Relaxed surfaces of BaLa5Sb6 (C2/m)

Miller indices refer to the conventional cell with roughly a = 8.1 Å, b = 14.1 Å, c = 8.1 Å, beta = 109.5°. A slab's termination, or an adsorbate's site, needn't be the most stable one. Unless it was free, the lattice is the bulk crystal's, which may come from another functional.

A (10-1) slab (4 Ba, 20 La and 24 Sb atoms), relaxed in r2SCAN:
48
Lattice="9.3815 0 0 0 14.0954 0 0 0 25.984" pbc="T T F"
Sb 4.661 0 7.808
Ba 2.351 7.048 7.81
Sb 4.79 4.578 8.016
Sb 9.285 4.585 7.979
Sb 4.79 9.518 8.016
Sb 9.285 9.51 7.979
Sb 0.035 0 8.073
La 7.038 7.048 8.073
La 7.04 2.289 8.176
La 2.349 2.35 8.171
La 2.349 11.745 8.171
La 7.04 11.806 8.176
Sb 7.017 7.048 11.2
Ba 4.697 0 11.337
La 4.69 4.696 11.316
La 0.014 4.755 11.303
La 0.014 9.34 11.303
La 4.69 9.399 11.316
La 0.008 0 11.378
Sb 2.27 2.433 11.354
Sb 7.126 2.435 11.383
Sb 2.377 7.048 11.357
Sb 2.27 11.662 11.354
Sb 7.126 11.66 11.383
Sb 9.366 0 14.627
Sb 0.092 4.615 14.63
Sb 4.617 4.612 14.601
La 2.355 7.048 14.606
Ba 7.046 7.048 14.647
Sb 0.092 9.481 14.63
Sb 4.617 9.483 14.601
La 2.349 2.292 14.681
La 7.054 2.352 14.668
La 7.054 11.744 14.668
La 2.349 11.803 14.681
Sb 4.727 0 14.784
La 0.013 4.698 17.813
La 4.704 4.758 17.808
La 4.704 9.337 17.808
La 0.013 9.398 17.813
La 4.705 0 17.911
Sb 2.327 7.048 17.911
Sb 2.458 2.463 18.005
Sb 6.954 2.47 17.968
Sb 2.458 11.633 18.005
Sb 6.954 11.625 17.968
Ba 0.012 0 18.174
Sb 7.083 7.048 18.176

A (131) slab (4 Ba, 20 La and 24 Sb atoms), relaxed in r2SCAN:
48
Lattice="10.4955 0 0 4.193 12.6028 0 0 0 26.0039" pbc="T T F"
Ba 5.244 5.248 7.842
Sb 14.68 12.594 7.82
Sb 8.532 4.126 8.03
Sb 12.452 6.36 7.993
Sb 6.297 8.539 8.028
Sb 10.506 10.511 8.035
Sb 4.171 1.966 8.051
La 9.405 7.363 8.101
La 7.368 1.035 8.181
La 1.081 3.135 8.168
La 13.62 9.462 8.157
La 7.342 11.549 8.184
Sb 9.433 7.348 11.236
Ba 0.008 0.001 11.334
La 8.379 4.208 11.328
La 2.108 6.299 11.316
La 6.301 8.384 11.335
Sb 7.241 1.091 11.363
La 4.176 2.123 11.355
Sb 11.565 3.26 11.37
Sb 5.261 5.256 11.377
Sb 3.123 9.349 11.352
La 10.524 10.488 11.354
Sb 7.461 11.5 11.388
Sb 4.188 2.096 14.627
Sb 8.379 4.092 14.634
La 5.273 5.23 14.649
Sb 2.207 6.261 14.641
Sb 6.181 8.454 14.616
La 7.341 1.054 14.688
La 1.07 3.144 14.676
Ba 9.441 7.351 14.67
La 13.614 9.467 14.65
Sb 10.519 10.606 14.652
La 7.341 11.571 14.669
Sb 0.016 0.005 14.768
La 8.368 4.218 17.836
La 12.577 6.318 17.823
La 6.3 8.406 17.819
La 10.517 10.493 17.847
La 4.237 12.592 17.903
Sb 7.492 0.992 18.011
Sb 11.412 3.226 17.974
Sb 5.278 5.386 17.953
Sb 13.632 9.444 17.969
Sb 7.345 11.416 17.976
Ba 4.205 2.104 18.162
Sb 9.458 7.361 18.184
